Relaxed structures from a DFT study of the etch step (*Ge)(*Si)SiF2 → the surface without it + SiF2(g) (SiF2 leaving; once the site has reacted with 1 F2) on Si0.5Ge0.5(100)-(2×1), with one F on each dimer atom

They can include metastable forms and reference structures, such as a clean host or a free molecule. Learned potentials proposed many of the starting structures, and made any amorphous part.

A slab (F8Ge28H16Si27), relaxed in r2SCAN+rVV10 with the first 32 atoms held:
79
Lattice="11.0667 0 0 0 11.0667 0 0 0 25" pbc="T T F"
H 3.598 0.842 6.015
H 9.121 0.841 6.006
H 4.704 1.916 6.021
H 10.257 1.954 6.036
H 0.807 3.582 6.037
H 6.372 3.599 6.017
H 1.93 4.685 6.029
H 7.483 4.721 6.046
H 9.133 6.326 6.044
H 3.584 6.371 6
H 4.724 7.488 6.036
H 10.237 7.505 6.044
H 0.831 9.102 6.049
H 6.342 9.119 6.042
H 1.928 10.234 6.017
H 7.467 10.225 6.018
Ge 2.767 0 6.959
Ge 8.3 0 6.959
Si 0 2.767 6.959
Ge 5.533 2.767 6.959
Ge 2.767 5.533 6.959
Si 8.3 5.533 6.959
Si 0 8.3 6.959
Si 5.533 8.3 6.959
Si 1.383 1.383 8.343
Ge 6.917 1.383 8.343
Si 4.15 4.15 8.343
Ge 9.683 4.15 8.343
Si 1.383 6.917 8.343
Si 6.917 6.917 8.343
Ge 4.15 9.683 8.343
Ge 9.683 9.683 8.343
Si 2.741 2.802 9.67
Si 0.043 5.519 9.724
Ge 5.524 5.542 9.721
Ge 2.723 8.31 9.734
Si 8.264 8.285 9.685
Si 5.543 11.053 9.734
Ge 0.006 0.037 9.763
Ge 8.351 2.722 9.766
Ge 4.121 1.409 11.031
Si 6.95 4.138 11.009
Ge 9.638 6.895 11.038
Si 1.407 4.13 11.114
Ge 6.906 9.626 11.148
Si 1.382 9.713 11.105
Si 9.727 1.386 11.215
Ge 4.12 6.952 11.181
Si 2.761 0.023 12.415
Ge 5.567 2.846 12.404
Si 8.202 5.503 12.393
Ge 11.029 8.323 12.429
Si 0.079 2.765 12.525
Ge 2.762 5.506 12.609
Si 5.511 8.277 12.624
Ge 8.345 11.009 12.578
Ge 9.711 4.239 13.78
Si 6.686 6.598 13.847
Ge 6.824 1.345 13.86
Si 1.475 1.38 13.876
Si 4.106 9.774 13.853
Ge 4.528 4.428 13.962
Ge 1.292 6.948 13.962
Si 9.697 9.593 13.964
Si 5.02 0.472 15.123
Ge 3.425 2.38 15.101
Ge 8.33 2.76 15.101
Si 10.5 6.018 15.146
Ge 8.616 7.631 15.08
Ge 2.236 8.9 15.076
Si 0.473 10.632 15.129
F 9.442 1.685 15.915
F 7.541 3.64 16.371
F 5.415 0.068 16.612
F 10.822 5.567 16.638
F 2.897 2.661 16.735
F 8.235 8.104 16.711
F 2.703 8.529 16.716
F 0.233 10.932 16.669
